Relaxed structures: R-3m LiPb(11-20) on I-43m Pd16S7(110)

6 cells of LiPb(11-20) on 2 of Pd16S7(110), with [1-10-4] along [001]; the film is strained by +4.0% and +3.6% in the plane and −3.8% along its normal. The learned potential PET-MAD placed the film on the substrate, for up to three pairs of terminations. DFT then relaxed up to 6 Å on each side of the interface, with the rest of the substrate held and the rest of the film rigid, and the same atoms of each slab alone.

The interface (30 Li, 30 Pb, 64 Pd and 28 S atoms), relaxed in r2SCAN+rVV10:
152
Lattice="5.1709 7.3128 0 -10.3418 7.3128 0 0 0 35.84" pbc="T T F"
S -5.098 3.763 6.647
S 2.658 3.763 6.647
S -0.801 2.208 6.706
S -7.996 7.3 6.707
S -0.24 7.3 6.707
S -3.386 9.521 6.706
Pd -2.921 3.132 6.856
Pd -6.42 5.606 6.853
Pd 1.336 5.606 6.853
Pd -5.506 10.444 6.856
Pd -1.923 5.687 7.017
Pd -4.341 7.395 7.02
Pd 3.416 7.395 7.02
Pd -4.508 13 7.017
Pd 0.663 0.944 8.183
Pd -1.922 8.257 8.183
Pd -0.401 3.869 8.264
Pd -6.561 8.222 8.264
Pd 1.195 8.222 8.264
Pd -2.986 11.182 8.264
S -3.388 6.177 8.739
S 4.368 6.177 8.739
Pd 2.203 3.114 8.796
Pd -0.382 10.427 8.796
Pd -3.027 3.994 9.42
Pd -5.568 5.788 9.418
Pd 2.188 5.788 9.418
Pd -5.613 11.307 9.42
S -0.008 5.434 9.889
S -5.214 9.116 9.888
S 2.543 9.116 9.888
S -2.593 12.746 9.889
Pd -0.433 2.133 10.426
Pd -8.185 7.617 10.425
Pd -0.429 7.617 10.425
Pd -3.019 9.446 10.426
Pd -3.012 6.708 10.94
Pd 4.744 6.708 10.94
S 1.774 2.511 11.04
S -0.812 9.824 11.04
Pd -1.324 4.563 11.508
Pd -5.598 7.586 11.508
Pd 2.158 7.586 11.508
Pd -3.909 11.876 11.508
Pd -4.571 4.505 11.609
Pd 3.185 4.505 11.609
Pd 0.761 3.673 13.022
S -5.997 5.869 13.034
Pd -8.173 6.662 13.026
S -2.569 7.337 13.042
Pd -7.165 9.246 13.013
S -0.011 0.016 13.068
Pd -1.347 1.86 13.066
S -2.778 3.68 13.082
Pd -0.398 6.709 13.112
Pd -3.908 9.168 13.063
Pd 0.582 9.289 13.123
S -5.309 11.008 13.101
Pd -1.789 10.958 13.114
S 1.793 6.016 13.163
Pd 3.153 4.509 14.545
Pd -5.613 7.492 14.592
Pd -4.588 4.524 14.668
Pd -1.372 4.576 14.665
Pd 2.139 7.663 14.738
Pd -3.889 11.914 14.687
S 1.789 2.547 14.795
S -0.731 9.89 15.133
Pd -3.014 6.74 15.151
Pd 4.687 6.679 15.171
Pd -0.315 2.203 15.628
Pd -8.216 7.713 15.558
Pd -2.933 9.495 15.637
Pd -0.462 7.695 15.795
S -5.121 9.04 16.152
S -2.491 1.973 16.31
S -7.778 5.557 16.348
S -0.192 5.484 16.402
Pd -5.639 11.129 16.697
Pd 2.054 5.683 16.811
Pd -2.956 4.117 16.949
Pd -5.6 5.871 16.921
Pd 2.103 2.992 17.021
S -6.062 13.272 17.35
S -3.377 6.371 17.39
Pd -0.356 10.373 17.477
Pd 1.436 8.117 17.819
Pd -6.608 8.27 17.773
Li -1.001 0.888 17.864
Pd -3.141 11.148 17.854
Pd -2.139 8.321 18
Pd -0.315 3.812 18.054
Pd -8.965 6.809 18.062
Li -1.7 5.872 18.979
Li -6.804 11.097 19.055
Li -2.471 2.839 19.321
Pb -4.451 8.96 19.323
Pb 1.252 1.869 19.366
Pb -4.769 4.793 19.529
Pb 1.191 5.69 19.491
Li -7.004 6.719 19.739
Pb -0.076 8.686 19.87
Li -2.064 10.521 19.983
Pb -4.365 12.341 20.022
Li 0.288 3.308 21.793
Pb -2.232 4.989 21.893
Li -4.798 6.868 21.906
Li -9.915 7.203 21.869
Pb 2.87 8.607 21.923
Pb 3.184 5.091 21.96
Pb -7.342 8.831 22.032
Li 0.292 6.778 22.14
Pb -2.308 8.5 22.098
Li -4.699 10.408 22.122
Li 0.401 10.452 22.136
Pb -2.032 12.405 22.164
Pb 0.605 1.374 24.41
Li -1.98 3.202 24.41
Pb -4.566 5.03 24.41
Pb 0.605 5.03 24.41
Li -7.151 6.859 24.41
Li -1.98 6.859 24.41
Li 3.191 6.859 24.41
Pb -4.566 8.687 24.41
Pb 0.605 8.687 24.41
Li -7.151 10.515 24.41
Li -1.98 10.515 24.41
Pb -4.566 12.343 24.41
Li 0.605 3.205 26.773
Li -4.566 6.861 26.773
Li 0.605 6.861 26.773
Li -4.566 10.518 26.773
Li 0.605 10.518 26.773
Li -4.566 14.174 26.773
Pb -1.988 5.03 26.858
Pb 3.183 5.03 26.858
Pb -7.159 8.686 26.858
Pb -1.988 8.686 26.858
Pb 3.183 8.686 26.858
Pb -1.988 12.343 26.858
Pb 0.599 1.377 29.23
Li -1.981 3.204 29.223
Pb -4.572 5.033 29.23
Pb 0.599 5.033 29.23
Li -7.152 6.86 29.223
Li -1.981 6.86 29.223
Li 3.19 6.86 29.223
Pb -4.572 8.69 29.23
Pb 0.599 8.69 29.23
Li -7.152 10.517 29.223
Li -1.981 10.517 29.223
Pb -4.572 12.346 29.23

The strained slab of R-3m LiPb(11-20) alone (30 Li and 30 Pb atoms), relaxed in r2SCAN+rVV10:
60
Lattice="5.1709 7.3128 0 -10.3418 7.3128 0 0 0 23.04" pbc="T T F"
Pb 0.673 1.117 6.715
Li -1.914 3.195 6.656
Pb -4.521 5.306 6.734
Pb 0.645 5.304 6.738
Pb -4.5 8.433 6.714
Pb 0.667 8.431 6.716
Li -7.077 10.507 6.657
Li -1.913 10.523 6.655
Pb -4.522 12.619 6.739
Li -7.079 6.878 6.844
Li -1.914 6.879 6.845
Li 3.258 6.879 6.852
Li 0.307 3.204 9.056
Pb -2.263 4.934 9.093
Pb 2.902 4.931 9.095
Pb -7.459 8.801 9.107
Pb -2.286 8.809 9.103
Pb 2.879 8.805 9.107
Li -4.863 10.522 9.055
Li 0.309 10.527 9.054
Pb -2.267 12.252 9.098
Li -4.961 6.877 9.256
Li 0.195 6.878 9.257
Li -4.99 14.193 9.257
Pb 0.562 1.387 11.55
Li -2.023 3.215 11.55
Pb -4.609 5.043 11.55
Pb 0.562 5.043 11.55
Li -7.194 6.871 11.55
Li -2.023 6.871 11.55
Li 3.147 6.871 11.55
Pb -4.609 8.7 11.55
Pb 0.562 8.7 11.55
Li -7.194 10.528 11.55
Li -2.024 10.528 11.55
Pb -4.609 12.356 11.55
Li 0.561 3.218 13.913
Li -4.609 6.874 13.913
Li 0.561 6.874 13.913
Li -4.609 10.53 13.913
Li 0.561 10.531 13.913
Li -4.61 14.187 13.913
Pb -2.031 5.043 13.998
Pb 3.14 5.043 13.998
Pb -7.202 8.699 13.998
Pb -2.031 8.699 13.998
Pb 3.14 8.699 13.998
Pb -2.031 12.355 13.998
Pb 0.556 1.39 16.369
Li -2.024 3.217 16.362
Pb -4.615 5.046 16.369
Pb 0.556 5.046 16.369
Li -7.195 6.873 16.362
Li -2.024 6.873 16.362
Li 3.146 6.873 16.362
Pb -4.615 8.703 16.369
Pb 0.556 8.703 16.369
Li -7.195 10.53 16.362
Li -2.024 10.53 16.362
Pb -4.615 12.359 16.369

The interface (30 Li, 30 Pb, 64 Pd and 28 S atoms), relaxed in r2SCAN+rVV10:
152
Lattice="5.1709 7.3128 0 -10.3418 7.3128 0 0 0 35.84" pbc="T T F"
Pd 0.542 0.77 6.511
Pd -2.044 8.082 6.511
Pd -0.457 3.764 6.57
Pd -6.637 8.133 6.568
Pd 1.119 8.133 6.568
Pd -3.043 11.077 6.57
S -3.376 6.198 6.788
S 4.38 6.198 6.788
Pd -8.204 10.328 7.192
Pd -0.448 10.328 7.192
Pd -3.035 4.003 7.459
Pd -5.559 5.784 7.462
Pd 2.197 5.784 7.462
Pd -5.621 11.316 7.459
S -2.552 1.847 7.854
S -7.755 5.52 7.859
S 0.001 5.52 7.859
S -5.137 9.16 7.854
Pd -0.41 2.081 8.67
Pd -8.245 7.624 8.668
Pd -0.488 7.624 8.668
Pd -2.995 9.394 8.67
Pd -3.087 6.606 9.076
Pd 4.67 6.606 9.076
S 1.755 2.487 9.357
S -0.83 9.8 9.357
Pd -1.269 4.587 9.549
Pd -5.594 7.652 9.543
Pd 2.162 7.652 9.543
Pd -3.854 11.899 9.549
Pd -4.621 4.433 9.684
Pd 3.136 4.433 9.684
S -2.728 3.682 11.145
S -5.972 5.975 11.139
S 1.785 5.975 11.139
S -5.314 10.995 11.145
Pd -1.329 1.842 11.21
Pd 0.748 3.666 11.205
Pd -8.175 6.679 11.208
Pd -0.419 6.679 11.208
S -2.616 7.279 11.188
S 5.14 7.279 11.188
Pd -7.136 9.239 11.2
Pd -3.914 9.155 11.21
Pd 0.62 9.239 11.2
Pd -1.838 10.979 11.205
Pd -4.571 4.505 12.659
Pd 3.185 4.505 12.659
Pd -1.324 4.563 12.76
Pd -5.598 7.586 12.76
Pd 2.158 7.586 12.76
Pd -3.909 11.876 12.76
S 1.787 2.557 13.159
S -0.739 9.859 13.217
Pd -5.59 14.03 13.321
Pd -3 6.718 13.361
Pd -0.41 2.193 13.796
Pd -8.174 7.676 13.795
Pd -2.927 9.472 13.825
Pd -0.415 7.658 13.86
S -2.593 1.846 14.338
S -7.709 5.507 14.291
S -5.105 9.12 14.328
S -0.054 5.476 14.393
Pd -3.012 3.996 14.92
Pd -5.544 5.8 14.899
Pd 2.124 5.767 14.886
Pd -5.596 11.235 14.897
Pd -8.179 10.369 15.369
Pd -0.399 10.386 15.434
S -6.015 13.407 15.488
S -3.372 6.181 15.613
Pd -6.454 8.221 15.899
Pd -2.995 11.31 15.915
Pd 0.505 0.845 15.953
Pd -0.436 3.941 16.029
Pd 1.31 8.226 15.968
Pd -2.013 8.141 16.11
S -8.076 7.327 17.294
Pd 3.42 7.235 17.441
S -0.784 2.198 17.539
Pd -6.523 5.599 17.494
S -3.355 9.68 17.497
Pd -4.596 12.869 17.509
Pd -2.978 3.041 17.565
Pd 1.323 5.459 17.6
S -0.119 7.304 17.577
Pd -5.619 10.285 17.619
S -7.912 10.719 17.632
Pd -1.911 5.667 17.68
Pd -4.407 7.448 17.66
S -0.052 10.968 17.671
Li -1.242 9.218 18.563
Li -9.873 7.867 18.862
Li 0.621 3.361 19.077
Li -4.875 5.204 19.432
Pb -6.491 8.111 19.35
Pb 1.919 8.202 19.442
Pb -6.557 12.498 19.434
Li -0.062 6.023 19.748
Li -4.142 9.679 19.708
Pb -3.041 12.369 19.683
Pb -2.201 3.99 20.033
Pb -2.789 7.16 19.955
Pb -9.934 7.29 21.942
Li -7.424 9.194 22.023
Pb 0.402 3.63 22.119
Pb -4.826 3.688 22.092
Li 2.82 5.59 22.142
Li -2.25 9.259 22.109
Li -2.121 1.876 22.202
Pb 0.268 7.53 22.212
Pb -4.859 11.103 22.204
Li -7.242 5.576 22.275
Pb -4.85 7.343 22.261
Li -2.18 5.586 22.366
Li 0.087 1.912 24.53
Pb -2.498 3.74 24.53
Li -5.084 5.568 24.53
Li 0.087 5.568 24.53
Pb -7.669 7.396 24.53
Pb -2.498 7.396 24.53
Pb 2.673 7.396 24.53
Li -5.084 9.224 24.53
Li 0.087 9.224 24.53
Pb -7.669 11.053 24.53
Pb -2.498 11.053 24.53
Li -5.084 12.881 24.53
Li -2.499 1.914 26.893
Li -7.67 5.571 26.893
Li -2.499 5.571 26.893
Li 2.672 5.571 26.893
Li -7.67 9.227 26.893
Li -2.499 9.227 26.893
Pb -5.091 3.739 26.979
Pb 0.08 3.739 26.979
Pb -10.262 7.396 26.979
Pb -5.091 7.396 26.979
Pb 0.08 7.396 26.979
Pb -5.091 11.052 26.979
Li 0.086 1.913 29.343
Pb -2.504 3.743 29.35
Li -5.085 5.57 29.343
Li 0.086 5.57 29.343
Pb -7.675 7.399 29.35
Pb -2.504 7.399 29.35
Pb 2.666 7.399 29.35
Li -5.084 9.226 29.343
Li 0.086 9.226 29.343
Pb -7.675 11.056 29.35
Pb -2.504 11.056 29.35
Li -5.085 12.883 29.343
